Relaxed surfaces of CdMg2F6 (Pbcn)

Miller indices refer to the conventional cell with roughly a = 14.7 Å, b = 5.6 Å, c = 5.2 Å. A slab's termination, or an adsorbate's site, needn't be the most stable one. Unless it was free, the lattice is the bulk crystal's, which may come from another functional.

A (311) slab (16 Cd, 96 F and 32 Mg atoms), relaxed in r2SCAN+rVV10:
144
Lattice="7.6141 0 0 3.0377 18.4159 0 0 0 26.2226" pbc="T T F"
F 5.065 10.995 7.307
F 8.706 17.43 7.334
F 7.286 1.455 7.656
F 6.23 13.704 7.78
F 5.762 16.559 7.823
F 1.258 4.486 7.861
F 2.173 7.194 7.898
F 6.006 4.378 7.968
F 9.077 10.32 7.963
F 3.344 13.633 8.142
F 3.68 1.044 8.192
Mg 4.887 14.939 8.284
Mg 10.275 18.005 8.289
Cd 6.81 11.686 8.402
Cd 5.427 2.402 8.548
Mg 8.566 8.514 8.517
F 3.112 16.08 8.48
Mg 2.759 5.509 8.638
F 7.074 6.992 8.64
Cd 3.374 11.37 8.575
Mg 7.216 17.557 8.561
Cd 1.758 2.286 8.688
F 3.505 3.72 8.755
F 6.799 9.429 8.893
Mg 9.446 14.647 8.911
Mg 7.398 5.054 9.056
Mg 5.449 8.031 9.113
F 8.572 12.889 9.146
F 1.173 0.2 9.289
F 3.975 9.229 9.311
F 7.93 15.715 9.417
F 4.328 6.415 9.467
F 5.836 0.088 9.577
F 7.635 3.182 9.798
F 5.169 12.075 9.907
F 1.464 5.61 10.13
F 5.088 15.052 10.212
F 9.01 8.64 10.354
F 6.544 17.53 10.485
F 2.603 11.367 10.691
F 5.249 2.452 10.793
F 6.351 5.058 10.837
F 9.942 14.296 10.779
F 2.458 2.139 10.902
F 5.67 7.936 11.04
F 7.432 11.252 11.102
Mg 6.822 15.638 11.101
Mg 8.847 12.651 11.166
F 3.16 17.007 11.342
Cd 3.266 9.324 11.445
Cd 1.759 0.109 11.48
Mg 4.873 6.14 11.455
F 7.135 13.724 11.45
Mg 6.898 3.234 11.614
F 3.525 4.683 11.741
Mg 5.778 12.253 11.719
Mg 3.783 15.206 11.714
Cd 7.417 9.148 11.788
Cd 8.921 18.336 11.771
F 7.51 1.413 11.918
Mg 1.814 5.733 12.029
F 3.229 7.156 12.009
Mg 3.831 2.789 12.102
F 5.029 10.437 12.194
F 8.22 16.297 12.263
F 8.046 7.03 12.386
F 4.338 13.365 12.422
F 5.429 16.028 12.497
F 0.728 4.125 12.574
F 4.061 0.865 12.674
F 1.673 9.811 12.917
F 5.546 3.314 13.126
F 9.169 12.751 13.097
F 5.429 6.255 13.305
F 3.041 15.201 13.548
F 6.373 11.941 13.648
F 1.672 0.038 13.725
F 2.763 2.701 13.801
F 6.669 9.036 13.836
F 2.072 5.629 14.029
F 9.533 18.185 13.96
Mg 3.27 13.277 14.12
F 3.873 8.91 14.214
Mg 5.288 10.333 14.194
F 7.205 14.652 14.304
Cd 7.298 6.918 14.435
Mg 3.318 0.859 14.509
Mg 1.323 3.813 14.504
F 3.576 11.383 14.481
Cd 8.832 16.146 14.452
Mg 7.817 12.832 14.609
Cd 5.342 15.956 14.742
F 7.58 2.341 14.772
Cd 3.835 6.742 14.778
Mg 2.229 9.926 14.767
F 6.979 17.475 14.88
Mg 0.279 0.428 15.121
Mg 5.869 3.415 15.056
F 7.284 4.813 15.121
F 1.431 8.13 15.183
F 4.643 13.926 15.321
F 4.774 1.769 15.444
F 8.365 11.007 15.386
F 9.466 13.613 15.43
F 4.498 4.699 15.532
F 3.595 16.952 15.738
F 5.705 7.426 15.868
F 2.013 1.014 16.011
F 5.637 10.455 16.093
F 1.932 3.991 16.316
F 7.081 12.884 16.425
F 8.879 15.978 16.646
F 6.785 0.351 16.805
F 2.773 9.65 16.756
F 3.127 6.836 16.911
F 5.928 15.866 16.934
F 6.143 3.177 17.077
Mg 1.652 8.034 17.11
Mg 7.317 11.012 17.166
Mg 5.269 1.418 17.312
F 7.916 6.637 17.329
F 3.596 12.346 17.468
Cd 5.343 13.78 17.535
Cd 3.727 4.696 17.648
F 7.641 9.073 17.582
Mg 4.342 10.556 17.585
Mg 6.15 7.551 17.706
Cd 9.288 13.664 17.675
Mg 2.923 16.924 17.662
F 7.027 18.402 17.742
Cd 7.905 4.38 17.821
Mg 2.214 1.127 17.939
Mg 7.478 16.477 17.933
F 3.422 15.022 18.031
F 3.757 2.432 18.08
F 5.639 5.746 18.26
F 4.928 8.871 18.324
F 8.71 11.688 18.255
F 0.872 2.362 18.443
F 5.843 11.58 18.362
F 4.377 17.923 18.399
F 7.429 14.611 18.567
F 2.036 5.071 18.915
F 9.047 17.052 18.888

A (311) slab (16 Cd, 96 F and 32 Mg atoms), relaxed in r2SCAN+rVV10:
144
Lattice="7.6141 0 0 3.0377 18.4159 0 0 0 26.6739" pbc="T T F"
F 1.507 1.398 7.542
F 4.268 15.962 7.499
F 9.176 15.753 7.727
F 3.152 3.792 7.877
F 4.771 6.967 7.981
F 6.209 0.422 8.062
F 5.713 9.66 8.076
F 5.106 12.754 8.124
F 1.904 6.781 8.158
F 7.174 3.387 8.406
Cd 3.028 14.343 8.366
Mg 3.091 1.897 8.506
Mg 8.281 17.27 8.499
Mg 4.461 10.979 8.643
F 2.634 11.945 8.593
F 6.826 15.914 8.571
F 6.535 18.366 8.634
Cd 1.303 4.779 8.678
Mg 7.655 1.452 8.788
Mg 6.286 7.931 8.77
Cd 5.276 4.621 8.868
F 6.988 6.108 8.872
F 3.014 9.469 8.855
Mg 5.157 16.865 8.941
Cd 6.782 13.852 9.119
Mg 3.325 7.478 9.204
Mg 8.999 10.519 9.237
F 4.663 2.529 9.482
F 7.53 11.749 9.467
F 7.878 8.874 9.58
F 3.744 17.992 9.642
F 4.622 14.964 9.706
F 1.707 2.38 9.812
F 3.599 5.605 9.931
F 8.897 14.247 10.023
F 5.019 8.027 10.28
F 8.597 17.329 10.429
F 4.864 11.219 10.492
F 6.984 1.436 10.712
F 1.169 4.863 10.893
F 2.299 7.471 10.986
F 5.783 16.681 11.035
F 5.995 4.49 11.073
F 9.219 10.393 11.155
F 6.281 13.776 11.272
Mg 10.322 17.966 11.342
F 3.666 0.931 11.592
Mg 8.423 8.545 11.569
F 3.411 13.593 11.606
Mg 4.785 15.041 11.608
Cd 5.272 2.472 11.688
Mg 2.85 5.609 11.724
Cd 6.805 11.667 11.689
F 3.023 16.063 11.739
F 7.093 7.065 11.876
Mg 9.315 14.563 11.944
Mg 7.277 17.52 11.935
Cd 1.812 2.246 11.992
F 3.413 3.779 12.05
F 6.755 9.527 12.111
Cd 3.349 11.494 12.094
Mg 7.373 5.157 12.249
Mg 5.367 8.066 12.182
F 1.059 0.235 12.512
F 3.987 9.385 12.523
F 8.584 12.749 12.484
F 4.322 6.458 12.702
F 7.859 15.666 12.661
F 8.935 18.317 12.741
F 7.64 3.263 12.872
F 1.493 5.68 13.186
F 5.253 12.001 13.253
F 8.949 8.765 13.421
F 5.095 15.087 13.488
F 6.563 17.503 13.802
F 5.267 2.449 13.933
F 6.343 5.1 14.013
F 9.88 14.308 13.972
F 2.491 2.116 14.162
F 5.619 8.017 14.19
F 2.601 11.381 14.151
Mg 6.829 15.61 14.425
Mg 8.836 12.7 14.492
Cd 3.239 9.273 14.58
F 7.448 11.239 14.563
F 3.175 16.987 14.624
Cd 1.739 0.104 14.681
Mg 6.926 3.246 14.739
Mg 4.887 6.203 14.73
F 7.109 13.701 14.798
F 3.565 4.704 14.934
Cd 7.397 9.1 14.984
Mg 3.739 15.158 14.95
Cd 8.931 18.294 14.986
F 7.498 1.42 15.082
Mg 1.804 5.725 15.066
F 3.178 7.173 15.068
Mg 5.779 12.221 15.105
Mg 3.881 2.8 15.332
F 7.922 6.99 15.402
F 4.983 10.373 15.519
F 0.805 4.085 15.639
F 8.208 16.277 15.601
F 4.29 13.295 15.688
F 5.419 15.903 15.78
F 4.181 0.915 15.962
F 5.605 3.437 16.245
F 1.724 9.547 16.182
F 9.183 12.739 16.394
F 5.305 6.519 16.651
F 2.989 15.161 16.743
F 4.881 18.386 16.862
F 2.844 2.774 17.032
F 1.966 5.803 16.968
F 6.324 11.892 17.094
F 6.672 9.017 17.207
F 9.54 18.237 17.192
Mg 5.203 10.247 17.436
Mg 3.264 13.288 17.47
Cd 7.42 6.914 17.555
Mg 1.432 3.901 17.733
F 3.574 11.297 17.818
F 7.214 14.659 17.802
Cd 8.926 16.146 17.806
Mg 3.51 0.898 17.886
Mg 7.916 12.835 17.903
F 7.668 2.4 18.04
Mg 2.127 9.787 18.031
Cd 5.286 15.988 17.996
F 7.377 4.852 18.103
F 3.954 8.821 18.081
Mg 0.459 0.453 18.168
Mg 5.921 3.496 18.175
Cd 3.561 6.424 18.308
F 7.028 17.379 18.268
F 4.685 13.986 18.516
F 4.955 1.929 18.611
F 1.483 8.012 18.55
F 8.49 11.106 18.597
F 9.432 13.799 18.693
F 3.436 16.974 18.797
F 5.027 5.013 18.947
F 2.044 0.952 19.132
F 2.32 4.805 19.175

A (010) slab (8 Cd, 48 F and 16 Mg atoms), relaxed in r2SCAN+rVV10:
72
Lattice="5.1995 0 0 0 14.467 0 0 0 24.6447" pbc="T T F"
F 5.154 1.318 7.177
F 2.646 13.149 7.177
F 0.219 5.861 7.282
F 2.381 8.606 7.282
F 2.269 3.495 7.479
F 0.331 10.972 7.479
Cd 3.9 7.234 7.826
Mg 3.794 2.425 7.854
Mg 4.005 12.042 7.854
Cd 1.3 0 8.328
Mg 1.153 4.704 8.554
Mg 1.446 9.763 8.554
F 4.675 3.707 8.911
F 3.124 10.76 8.911
F 3.002 1.186 9.009
F 2.702 5.842 8.999
F 5.097 8.625 8.999
F 4.797 13.281 9.009
F 0.116 5.863 9.953
F 2.484 8.604 9.953
F 0.416 1.264 10.091
F 2.183 13.203 10.091
F 1.987 3.756 10.217
F 0.613 10.711 10.217
Mg 3.72 4.765 10.388
Mg 4.079 9.702 10.388
Cd 3.9 0 10.753
Cd 1.3 7.234 11.195
Mg 1.061 2.526 11.423
Mg 1.539 11.941 11.423
F 4.524 3.51 11.643
F 3.275 10.957 11.643
F 3.071 6.007 11.713
F 4.728 8.461 11.713
F 2.613 1.378 11.906
F 5.186 13.089 11.906
F 0.014 1.378 12.739
F 2.586 13.089 12.739
F 0.471 6.007 12.932
F 2.128 8.461 12.932
F 1.924 3.51 13.002
F 0.675 10.957 13.002
Mg 3.66 2.526 13.222
Mg 4.139 11.941 13.222
Cd 3.9 7.234 13.45
Cd 1.3 0 13.892
Mg 1.12 4.765 14.257
Mg 1.479 9.702 14.257
F 4.587 3.756 14.428
F 3.213 10.711 14.428
F 3.016 1.264 14.554
F 4.783 13.203 14.554
F 2.716 5.863 14.692
F 5.084 8.604 14.692
F 0.402 1.186 15.636
F 0.103 5.842 15.646
F 2.497 8.625 15.646
F 2.197 13.281 15.636
F 2.076 3.707 15.733
F 0.524 10.76 15.733
Mg 3.753 4.704 16.091
Mg 4.046 9.763 16.091
Cd 3.9 0 16.317
Mg 1.194 2.425 16.791
Cd 1.3 7.234 16.819
Mg 1.406 12.042 16.791
F 4.869 3.495 17.166
F 2.93 10.972 17.166
F 2.819 5.861 17.363
F 4.981 8.606 17.363
F 2.554 1.318 17.467
F 0.046 13.149 17.467

A (110) slab (8 Cd, 48 F and 16 Mg atoms), relaxed in r2SCAN+rVV10:
72
Lattice="5.1995 0 0 0 15.4995 0 0 0 24.6453" pbc="T T F"
F 2.41 7.249 7.168
F 0.19 14.999 7.168
F 4.417 2.031 7.956
F 3.382 9.781 7.956
Mg 0.795 1.011 8.146
F 0.167 4.834 8.115
Mg 1.805 8.761 8.146
F 2.433 12.583 8.115
Cd 3.869 6.272 8.347
Cd 3.93 14.022 8.347
F 2.45 0.154 8.778
F 0.149 7.904 8.778
F 1.74 2.527 9.067
F 0.859 10.276 9.067
Mg 3.5 1.698 9.612
Mg 4.3 9.448 9.612
F 5.042 0.328 9.742
F 2.758 8.077 9.742
Mg 0.857 4.134 9.755
F 2.476 5.304 9.789
Mg 1.743 11.883 9.755
F 0.124 13.054 9.789
F 4.361 3.269 10.392
F 3.438 11.019 10.392
F 5.069 5.686 10.626
F 2.73 13.436 10.626
F 2.941 1.012 11.34
Cd 1.285 7.302 11.274
F 4.858 8.761 11.34
Cd 1.315 15.052 11.274
Mg 3.503 4.725 11.456
Mg 4.297 12.475 11.456
F 1.733 3.773 11.593
F 0.866 11.523 11.593
F 2.976 6.377 12.289
F 4.823 14.127 12.289
F 0.377 1.373 12.356
F 2.223 9.122 12.356
F 4.333 3.977 13.052
F 3.466 11.727 13.052
Mg 0.903 3.024 13.189
Mg 1.697 10.774 13.189
F 0.341 6.738 13.306
F 2.259 14.488 13.306
Cd 3.885 0.448 13.372
Cd 3.914 8.198 13.372
F 2.469 2.063 14.02
F 0.131 9.813 14.02
F 1.761 4.481 14.253
F 0.839 12.231 14.253
F 5.075 2.446 14.857
Mg 3.456 3.616 14.89
F 2.442 7.422 14.903
F 2.724 10.195 14.857
Mg 4.343 11.366 14.89
F 0.158 15.172 14.903
Mg 0.9 6.051 15.033
Mg 1.7 13.801 15.033
F 4.34 5.223 15.578
F 3.459 12.973 15.578
F 5.05 7.595 15.867
F 2.749 15.345 15.867
Cd 1.269 1.478 16.299
Cd 1.33 9.228 16.299
F 2.767 2.916 16.531
Mg 3.394 6.738 16.499
F 5.032 10.666 16.531
Mg 4.405 14.488 16.499
F 1.818 5.719 16.69
F 0.782 13.468 16.69
F 5.009 0.501 17.478
F 2.79 8.25 17.478

A (310) slab (12 Cd, 72 F and 24 Mg atoms), relaxed in r2SCAN+rVV10:
108
Lattice="5.1995 0 0 0 22.0851 0 0 0 24.2811" pbc="T T F"
F 4.798 2.725 7.204
F 3.001 13.768 7.204
F 3.187 6.507 7.268
F 4.613 17.55 7.268
F 0.132 10.365 7.461
F 2.468 21.407 7.461
Cd 1.304 1.652 7.822
F 2.15 3.815 7.824
Cd 1.296 12.695 7.822
F 0.45 14.858 7.824
Mg 1.642 5.665 7.964
F 0.725 7.504 8.036
F 2.589 10.898 7.986
Mg 0.958 16.708 7.964
F 1.875 18.546 8.036
F 0.01 21.941 7.986
Mg 1.539 9.264 8.184
Mg 1.061 20.307 8.184
F 5.172 5.247 8.864
Mg 4.146 6.958 8.912
F 3.305 8.714 8.87
F 2.627 16.289 8.864
Mg 3.653 18 8.912
F 4.495 19.757 8.87
F 3.012 1.336 9.116
Cd 3.935 3.408 9.129
Mg 4.169 10.553 9.08
F 4.788 12.379 9.116
Cd 3.864 14.45 9.129
Mg 3.631 21.596 9.08
F 2.588 5.901 9.654
F 0.012 16.943 9.654
F 0.43 2.168 9.86
F 0.657 9.752 9.86
F 2.17 13.211 9.86
F 1.943 20.794 9.86
F 4.781 7.178 10.752
F 3.018 18.221 10.752
F 3.287 10.65 10.87
F 4.512 21.692 10.87
F 2.665 3.462 11.007
F 5.134 14.505 11.007
Cd 1.295 5.984 11.466
Cd 1.305 17.027 11.466
Mg 1.077 2.446 11.645
F 0.055 4.18 11.602
F 2.14 8.093 11.571
Mg 1.54 9.934 11.583
Mg 1.523 13.489 11.645
F 2.545 15.223 11.602
F 0.46 19.135 11.571
Mg 1.06 20.976 11.583
F 1.925 0.701 11.798
F 0.675 11.744 11.798
F 4.524 1.936 12.483
F 3.275 12.978 12.483
Mg 3.677 0.191 12.636
Mg 4.122 11.234 12.636
Mg 3.659 3.746 12.698
F 3.06 5.587 12.71
F 5.145 9.5 12.679
Mg 4.14 14.788 12.698
F 4.74 16.629 12.71
F 2.655 20.542 12.679
Cd 3.905 7.695 12.815
Cd 3.894 18.738 12.815
F 2.535 10.217 13.274
F 0.065 21.26 13.274
F 1.912 3.03 13.411
F 0.687 14.072 13.411
F 0.418 6.501 13.529
F 2.181 17.544 13.529
F 3.03 0.469 14.421
F 4.543 3.928 14.422
F 4.77 11.512 14.421
F 3.257 14.97 14.422
F 2.612 7.779 14.627
F 5.188 18.822 14.627
F 0.412 1.301 15.165
Mg 1.031 3.126 15.201
Cd 1.264 10.272 15.152
F 2.188 12.343 15.165
Mg 1.569 14.169 15.201
Cd 1.335 21.315 15.152
F 1.895 4.965 15.411
Mg 1.053 6.722 15.369
F 0.027 8.433 15.417
F 0.705 16.008 15.411
Mg 1.547 17.765 15.369
F 2.572 19.476 15.417
Mg 3.661 4.415 16.097
Mg 4.139 15.458 16.097
F 4.475 6.176 16.245
F 3.324 17.218 16.245
F 2.61 2.781 16.295
Mg 3.558 8.015 16.317
F 5.189 13.824 16.295
Mg 4.242 19.057 16.317
Cd 3.904 0.985 16.459
F 3.05 9.864 16.457
Cd 3.895 12.027 16.459
F 4.75 20.907 16.457
F 5.068 3.315 16.82
F 2.731 14.357 16.82
F 2.013 7.172 17.013
F 0.587 18.215 17.013
F 0.401 10.954 17.077
F 2.198 21.997 17.077

A (210) slab (12 Cd, 72 F and 24 Mg atoms), relaxed in r2SCAN+rVV10:
108
Lattice="5.1995 0 0 0 18.2498 0 0 0 28.5358" pbc="T T F"
F 2.487 5.53 7.222
F 3.314 8.267 7.249
Mg 1.808 7.233 7.728
F 0.851 8.99 8.201
F 0.229 11.92 8.234
F 0.106 6.609 8.45
Cd 3.935 4.84 8.613
Mg 1.645 10.691 8.699
F 3.057 15.273 8.696
F 0.247 3.406 8.794
F 2.691 12.317 8.835
Mg 4.279 8.296 8.937
Cd 1.353 14.088 9.058
F 3.401 9.999 9.287
F 2.734 7.042 9.443
F 0.474 16.161 9.45
F 4.527 0.575 9.471
Mg 4.253 11.758 9.857
Mg 0.929 17.949 9.969
F 2.556 4.327 10.26
F 4.858 13.522 10.298
F 1.849 1.443 10.375
F 0.736 10.783 10.427
Mg 0.947 3.178 10.572
Cd 3.911 15.56 10.718
F 4.862 8.06 10.776
F 5.148 4.939 10.931
F 2.544 17.333 10.891
Mg 3.606 0.778 11.167
Cd 1.33 6.69 11.168
F 2.235 14.154 11.162
F 4.444 2.54 11.41
F 3.35 11.447 11.613
F 5.139 17.783 11.665
F 2.198 8.754 11.754
Mg 3.594 4.243 12.024
Mg 1.609 10.564 12.139
F 3.059 6.071 12.346
F 1.822 3.398 12.445
F 5.166 15.173 12.571
F 0.743 12.291 12.765
Cd 3.935 8.119 12.931
F 2.993 0.666 13.014
Mg 1.567 14.05 12.951
F 0.006 9.927 13.129
F 0.43 6.754 13.24
F 2.576 15.737 13.321
Cd 1.307 17.539 13.408
Mg 4.179 11.643 13.456
F 4.477 4.024 13.747
F 3.313 13.365 13.712
F 2.613 10.472 13.842
F 0.421 1.333 13.903
Mg 1.028 3.139 14.22
Mg 4.172 15.111 14.316
F 4.778 16.917 14.633
F 2.587 7.778 14.694
F 1.887 4.885 14.823
F 0.723 14.226 14.789
Cd 3.892 0.71 15.127
Mg 1.021 6.607 15.08
F 2.623 2.513 15.215
F 4.769 11.496 15.296
F 5.194 8.323 15.407
F 2.206 17.584 15.522
Mg 3.633 4.199 15.585
Cd 1.265 10.131 15.605
F 4.456 5.959 15.77
F 0.034 3.077 15.965
F 3.378 14.852 16.091
F 2.141 12.178 16.19
Mg 3.591 7.686 16.396
Mg 1.606 14.007 16.512
F 3.002 9.496 16.781
F 0.06 0.466 16.871
F 1.849 6.803 16.922
F 0.755 15.71 17.126
F 2.964 4.095 17.373
Cd 3.87 11.56 17.367
Mg 1.594 17.471 17.369
F 2.655 0.917 17.645
F 0.052 13.311 17.604
Cd 1.288 2.69 17.817
F 0.337 10.19 17.76
Mg 4.252 15.072 17.964
F 4.464 7.467 18.108
F 0.341 4.728 18.238
F 3.351 16.806 18.16
F 2.644 13.923 18.276
Mg 4.271 0.3 18.567
Mg 0.947 6.492 18.679
F 4.725 2.089 19.086
F 2.465 11.208 19.092
F 0.672 17.675 19.065
F 1.799 8.251 19.249
Cd 3.847 4.162 19.478
Mg 0.92 9.953 19.599
F 2.509 5.933 19.7
F 4.953 14.843 19.741
F 2.143 2.977 19.839
Mg 3.555 7.559 19.837
Cd 1.265 13.41 19.923
F 5.093 11.641 20.086
F 4.971 6.33 20.302
F 4.348 9.26 20.334
Mg 3.392 11.017 20.808
F 1.885 9.983 21.286
F 2.712 12.72 21.313

A (021) slab (20 Cd, 120 F and 40 Mg atoms), relaxed in r2SCAN+rVV10:
180
Lattice="11.7931 0 0 0 14.467 0 0 0 26.1002" pbc="T T F"
F 9.259 0.715 6.947
F 3.363 6.518 6.947
F 0.341 1.346 7.247
F 6.237 5.888 7.247
F 9.348 10.744 7.201
F 3.451 10.956 7.201
F 5.963 1.634 7.271
F 0.066 5.599 7.271
F 0.473 10.583 7.262
F 6.37 11.118 7.262
Cd 7.437 0.135 7.781
Cd 1.541 7.099 7.781
F 3.137 1.368 7.874
F 9.034 5.865 7.874
Mg 7.754 10.035 7.946
Mg 1.857 11.666 7.946
Mg 1.544 2.38 8.237
Mg 7.44 4.854 8.237
Mg 10.761 9.838 8.157
Mg 4.864 11.863 8.157
Cd 10.797 0.055 8.331
Cd 4.901 7.178 8.331
Mg 4.685 2.392 8.445
Mg 10.581 4.842 8.445
F 9.142 8.719 8.531
F 3.246 12.982 8.531
F 0.066 8.333 8.815
F 3.119 8.452 8.85
F 6.446 8.742 8.792
F 0.549 12.958 8.792
F 9.015 13.248 8.85
F 5.962 13.367 8.815
F 0.055 3.465 9.049
F 2.999 3.584 8.954
F 8.895 3.65 8.954
F 5.952 3.768 9.049
F 7.534 1.229 9.731
F 1.637 6.004 9.731
F 4.781 10.737 9.74
F 7.705 10.818 9.749
F 1.808 10.883 9.749
F 10.677 10.963 9.74
F 1.231 1.347 9.851
F 7.127 5.886 9.851
F 4.757 1.304 10.005
F 10.653 5.929 10.005
F 10.301 1.39 10.082
F 4.404 5.843 10.082
Cd 8.861 7.237 10.099
Cd 2.965 14.463 10.099
Mg 3.219 9.671 10.355
Mg 9.116 12.03 10.355
Mg 8.722 2.497 10.552
Mg 2.825 4.737 10.552
Mg 6.288 9.705 10.624
Mg 0.391 11.996 10.624
Mg 11.791 2.486 10.865
Mg 5.895 4.747 10.865
Cd 0.336 7.278 10.992
F 4.73 8.571 11.045
F 10.626 13.129 11.045
Cd 6.232 14.423 10.992
F 10.349 8.534 11.264
F 4.453 13.166 11.264
F 7.512 8.44 11.399
F 1.616 13.26 11.399
F 7.252 3.489 11.511
F 10.195 3.506 11.489
F 1.356 3.744 11.511
F 4.298 3.728 11.489
F 2.011 8.58 11.467
F 7.907 13.121 11.467
F 2.995 1.228 12.08
F 8.891 6.006 12.08
F 0.266 10.747 12.145
F 3.204 10.676 12.14
F 6.163 10.954 12.145
F 9.1 11.024 12.14
F 8.497 1.417 12.232
F 2.601 5.817 12.232
F 0.063 1.281 12.372
F 5.96 5.953 12.372
F 5.765 1.358 12.667
F 11.661 5.876 12.667
Cd 4.21 7.243 12.754
Mg 10.426 9.755 12.778
Mg 4.53 11.946 12.778
Cd 10.107 14.457 12.754
Mg 4.156 2.484 12.986
Mg 10.052 4.75 12.986
Mg 1.741 9.718 13.114
Mg 7.637 11.983 13.114
Cd 1.687 0.01 13.346
Mg 7.264 2.521 13.323
Mg 1.367 4.712 13.323
Cd 7.583 7.224 13.346
F 0.132 8.591 13.433
F 6.029 13.109 13.433
F 5.833 8.514 13.729
F 11.73 13.186 13.729
F 9.192 8.65 13.868
F 3.296 13.05 13.868
F 2.693 3.443 13.96
F 5.63 3.513 13.955
F 11.527 3.72 13.955
F 8.59 3.791 13.96
F 2.902 8.462 14.021
F 8.798 13.239 14.021
F 3.886 1.346 14.633
F 9.782 5.887 14.633
F 7.495 10.739 14.611
F 10.438 10.723 14.589
F 1.599 10.961 14.611
F 4.541 10.978 14.589
F 10.177 1.207 14.701
F 4.281 6.027 14.701
F 7.34 1.301 14.837
F 1.444 5.933 14.837
Cd 5.561 0.044 15.109
F 1.167 1.338 15.055
F 7.064 5.896 15.055
Cd 11.458 7.189 15.109
Mg 5.899 9.72 15.235
Mg 0.002 11.981 15.235
Mg 11.402 2.471 15.476
Mg 5.506 4.762 15.476
Mg 8.968 9.73 15.548
Mg 3.071 11.97 15.548
Mg 2.677 2.437 15.745
Mg 8.574 4.796 15.745
Cd 8.828 0.004 16.001
Cd 2.932 7.23 16.001
F 7.389 8.624 16.018
F 1.493 13.077 16.018
F 1.14 8.538 16.095
F 7.036 13.163 16.095
F 4.666 8.581 16.249
F 10.562 13.12 16.249
F 1.116 3.504 16.36
F 4.088 3.649 16.351
F 9.985 3.584 16.351
F 7.012 3.73 16.36
F 10.156 8.463 16.369
F 4.26 13.238 16.369
F 5.841 10.699 17.051
F 2.898 10.818 17.146
F 8.795 10.883 17.146
F 11.738 11.002 17.051
F 5.831 1.1 17.285
F 2.778 1.219 17.25
F 11.244 1.509 17.308
F 5.347 5.725 17.308
F 8.674 6.015 17.25
F 11.727 6.134 17.285
F 8.547 1.485 17.569
F 2.651 5.748 17.569
Mg 1.212 9.625 17.655
Mg 7.109 12.075 17.655
Cd 6.892 7.289 17.77
Cd 0.996 14.412 17.77
Mg 6.929 2.604 17.943
Mg 1.032 4.629 17.943
Mg 4.353 9.613 17.863
Mg 10.25 12.087 17.863
Mg 9.936 2.801 18.154
Mg 4.039 4.432 18.154
F 2.76 8.602 18.226
F 8.656 13.099 18.226
Cd 10.252 7.368 18.32
Cd 4.356 14.332 18.32
F 5.423 3.349 18.838
F 11.32 3.884 18.838
F 11.727 8.868 18.829
F 5.83 12.833 18.829
F 8.342 3.511 18.9
F 2.445 3.723 18.9
F 5.556 8.579 18.853
F 11.453 13.121 18.853
F 8.43 7.949 19.154
F 2.534 13.752 19.154
